Relaxed structures: RaO

Films of RaO with (11-20) faces were cut to different thicknesses. Each has the bulk's composition, and bare surfaces. The in-plane lattice was held at the bulk's, and all atoms relaxed.

RaO (P63/mmc), relaxed in HSE06:
{"group": "P6_3/mmc", "cell": {"a": 3.911, "c": 6.786}, "sites": [["O", "2a", 0, 0, 0], ["Ra", "2c", "1/3", "2/3", 0.25]]}

The (11-20) surface of RaO (P63/mmc), 3.9 Å film, relaxed in HSE06:
8
Lattice="6.7854 0 0 0 6.7736 0 0 0 14.9384" pbc="T T F"
Ra 5.089 1.693 6.421
Ra 1.696 5.08 6.421
O 0 0 7.469
O 3.393 0 7.469
O 0 3.387 7.469
O 3.393 3.387 7.469
Ra 1.696 1.693 8.517
Ra 5.089 5.08 8.517

The (11-20) surface of RaO (P63/mmc), 3.9 Å film, relaxed in PBEsol:
8
Lattice="6.7247 0 0 0 6.7147 0 0 0 14.9384" pbc="T T F"
Ra 5.044 1.679 6.404
Ra 1.681 5.036 6.404
O 0 0 7.469
O 3.362 0 7.469
O 0 3.357 7.469
O 3.362 3.357 7.469
Ra 1.681 1.679 8.534
Ra 5.044 5.036 8.534

The (11-20) surface of RaO (P63/mmc), 3.9 Å film, relaxed in r2SCAN:
8
Lattice="6.81 0 0 0 6.7912 0 0 0 14.9384" pbc="T T F"
Ra 5.107 1.698 6.405
Ra 1.702 5.093 6.405
O 0 0 7.469
O 3.405 0 7.469
O 0 3.396 7.469
O 3.405 3.396 7.469
Ra 1.702 1.698 8.533
Ra 5.107 5.093 8.533

The (11-20) surface of RaO (P63/mmc), 7.8 Å film, relaxed in HSE06:
16
Lattice="6.7854 0 0 0 6.7736 0 0 0 18.8152" pbc="T T F"
Ra 5.089 1.693 6.256
Ra 1.696 5.08 6.256
O 0 0 7.33
O 3.393 0 7.33
O 0 3.387 7.33
O 3.393 3.387 7.33
Ra 1.696 1.693 8.405
Ra 5.089 5.08 8.405
Ra 5.089 1.693 10.411
Ra 1.696 5.08 10.411
O 0 0 11.485
O 3.393 0 11.485
O 0 3.387 11.485
O 3.393 3.387 11.485
Ra 1.696 1.693 12.56
Ra 5.089 5.08 12.56

The (11-20) surface of RaO (P63/mmc), 7.8 Å film, relaxed in PBEsol:
16
Lattice="6.7247 0 0 0 6.7147 0 0 0 18.8152" pbc="T T F"
Ra 5.044 1.679 6.321
Ra 1.681 5.036 6.321
O 0 0 7.412
O 3.362 0 7.412
O 0 3.357 7.416
O 3.362 3.357 7.416
Ra 1.681 1.678 8.508
Ra 5.044 5.036 8.508
Ra 5.044 1.679 10.307
Ra 1.681 5.036 10.307
O 0 0 11.399
O 3.362 0 11.399
O 0 3.357 11.403
O 3.362 3.357 11.403
Ra 1.681 1.679 12.495
Ra 5.044 5.036 12.495

The (11-20) surface of RaO (P63/mmc), 7.8 Å film, relaxed in r2SCAN:
16
Lattice="6.81 0 0 0 6.7912 0 0 0 18.8152" pbc="T T F"
Ra 5.107 1.698 6.291
Ra 1.702 5.093 6.291
O 0 0 7.385
O 3.405 0 7.385
O 0 3.396 7.391
O 3.405 3.396 7.391
Ra 1.702 1.697 8.48
Ra 5.107 5.094 8.48
Ra 5.107 1.698 10.335
Ra 1.702 5.093 10.335
O 0 0 11.425
O 3.405 0 11.425
O 0 3.396 11.43
O 3.405 3.396 11.43
Ra 1.702 1.698 12.524
Ra 5.107 5.093 12.524

The (11-20) surface of RaO (P63/mmc), 11.6 Å film, relaxed in HSE06:
24
Lattice="6.7854 0 0 0 6.7736 0 0 0 22.692" pbc="T T F"
Ra 5.089 1.55 6.266
Ra 1.696 5.223 6.266
O 0 3.387 7.029
O 3.393 3.387 7.029
O 0 0 7.637
O 3.393 0 7.637
Ra 1.696 1.938 8.392
Ra 5.089 4.836 8.392
Ra 5.089 1.408 10.272
Ra 1.696 5.366 10.272
O 0 3.387 10.934
O 3.393 3.387 10.934
O 0 0 11.758
O 3.393 0 11.758
Ra 1.696 1.979 12.42
Ra 5.089 4.795 12.42
Ra 5.089 1.449 14.3
Ra 1.696 5.324 14.3
O 0 3.387 15.055
O 3.393 3.387 15.055
O 0 0 15.663
O 3.393 0 15.663
Ra 1.696 1.836 16.426
Ra 5.089 4.937 16.426

The (11-20) surface of RaO (P63/mmc), 11.6 Å film, relaxed in PBEsol:
24
Lattice="6.7247 0 0 0 6.7147 0 0 0 22.692" pbc="T T F"
Ra 5.044 1.532 6.357
Ra 1.681 5.183 6.357
O 0 3.357 7.152
O 3.362 3.357 7.152
O 0 0 7.729
O 3.362 0 7.729
Ra 1.681 1.93 8.52
Ra 5.044 4.785 8.52
Ra 5.044 1.386 10.253
Ra 1.681 5.329 10.253
O 0 3.357 10.955
O 3.362 3.357 10.955
O 0 0 11.737
O 3.362 0 11.737
Ra 1.681 1.971 12.439
Ra 5.044 4.743 12.439
Ra 5.044 1.428 14.172
Ra 1.681 5.287 14.172
O 0 3.357 14.963
O 3.362 3.357 14.963
O 0 0 15.54
O 3.362 0 15.54
Ra 1.681 1.826 16.335
Ra 5.044 4.889 16.335

The (11-20) surface of RaO (P63/mmc), 11.6 Å film, relaxed in r2SCAN:
24
Lattice="6.81 0 0 0 6.7912 0 0 0 22.692" pbc="T T F"
Ra 5.107 1.534 6.316
Ra 1.702 5.257 6.316
O 0 3.396 7.053
O 3.405 3.396 7.053
O 0 0 7.749
O 3.405 0 7.749
Ra 1.702 1.983 8.47
Ra 5.107 4.808 8.47
Ra 5.107 1.366 10.258
Ra 1.702 5.425 10.258
O 0 3.396 10.891
O 3.405 3.396 10.891
O 0 0 11.801
O 3.405 0 11.801
Ra 1.702 2.03 12.434
Ra 5.107 4.762 12.434
Ra 5.107 1.413 14.222
Ra 1.702 5.378 14.222
O 0 3.396 14.943
O 3.405 3.396 14.943
O 0 0 15.639
O 3.405 0 15.639
Ra 1.702 1.861 16.376
Ra 5.107 4.93 16.376

The (11-20) surface of RaO (P63/mmc), 15.5 Å film, relaxed in HSE06:
32
Lattice="6.7854 0 0 0 6.7736 0 0 0 26.5688" pbc="T T F"
Ra 5.089 1.503 6.336
Ra 1.696 5.271 6.336
O 0 3.387 6.921
O 3.393 3.387 6.921
O 0 0 7.869
O 3.393 0 7.869
Ra 1.696 2.056 8.422
Ra 5.089 4.718 8.422
Ra 5.089 1.266 10.281
Ra 1.696 5.508 10.281
O 0 3.387 10.673
O 3.393 3.387 10.673
O 0 0 11.989
O 3.393 0 11.989
Ra 1.696 2.171 12.367
Ra 5.089 4.602 12.367
Ra 5.089 1.215 14.202
Ra 1.696 5.558 14.202
O 0 3.387 14.579
O 3.393 3.387 14.579
O 0 0 15.896
O 3.393 0 15.896
Ra 1.696 2.121 16.287
Ra 5.089 4.653 16.287
Ra 5.089 1.331 18.147
Ra 1.696 5.443 18.147
O 0 3.387 18.7
O 3.393 3.387 18.7
O 0 0 19.648
O 3.393 0 19.648
Ra 1.696 1.884 20.232
Ra 5.089 4.89 20.232

The (11-20) surface of RaO (P63/mmc), 15.5 Å film, relaxed in PBEsol:
32
Lattice="6.7247 0 0 0 6.7147 0 0 0 26.5688" pbc="T T F"
Ra 5.044 1.483 6.405
Ra 1.681 5.231 6.405
O 0 3.357 7.052
O 3.362 3.357 7.052
O 0 0 7.903
O 3.362 0 7.903
Ra 1.681 2.031 8.527
Ra 5.044 4.684 8.527
Ra 5.044 1.262 10.293
Ra 1.681 5.453 10.293
O 0 3.357 10.752
O 3.362 3.357 10.752
O 0 0 11.964
O 3.362 0 11.964
Ra 1.681 2.143 12.414
Ra 5.044 4.571 12.414
Ra 5.044 1.214 14.155
Ra 1.681 5.501 14.155
O 0 3.357 14.605
O 3.362 3.357 14.605
O 0 0 15.817
O 3.362 0 15.817
Ra 1.681 2.096 16.276
Ra 5.044 4.619 16.276
Ra 5.044 1.326 18.042
Ra 1.681 5.388 18.042
O 0 3.357 18.666
O 3.362 3.357 18.666
O 0 0 19.517
O 3.362 0 19.517
Ra 1.681 1.874 20.163
Ra 5.044 4.841 20.163

The (11-20) surface of RaO (P63/mmc), 15.5 Å film, relaxed in r2SCAN:
32
Lattice="6.81 0 0 0 6.7912 0 0 0 26.5688" pbc="T T F"
Ra 5.107 1.498 6.338
Ra 1.702 5.294 6.338
O 0 3.396 6.937
O 3.405 3.396 6.937
O 0 0 7.89
O 3.405 0 7.89
Ra 1.702 2.071 8.453
Ra 5.107 4.72 8.453
Ra 5.107 1.26 10.269
Ra 1.702 5.531 10.269
O 0 3.396 10.676
O 3.405 3.396 10.676
O 0 0 11.99
O 3.405 0 11.99
Ra 1.702 2.185 12.385
Ra 5.107 4.606 12.385
Ra 5.107 1.211 14.184
Ra 1.702 5.581 14.184
O 0 3.396 14.578
O 3.405 3.396 14.578
O 0 0 15.893
O 3.405 0 15.893
Ra 1.702 2.136 16.3
Ra 5.107 4.655 16.3
Ra 5.107 1.325 18.115
Ra 1.702 5.467 18.115
O 0 3.396 18.679
O 3.405 3.396 18.679
O 0 0 19.631
O 3.405 0 19.631
Ra 1.702 1.898 20.231
Ra 5.107 4.893 20.231
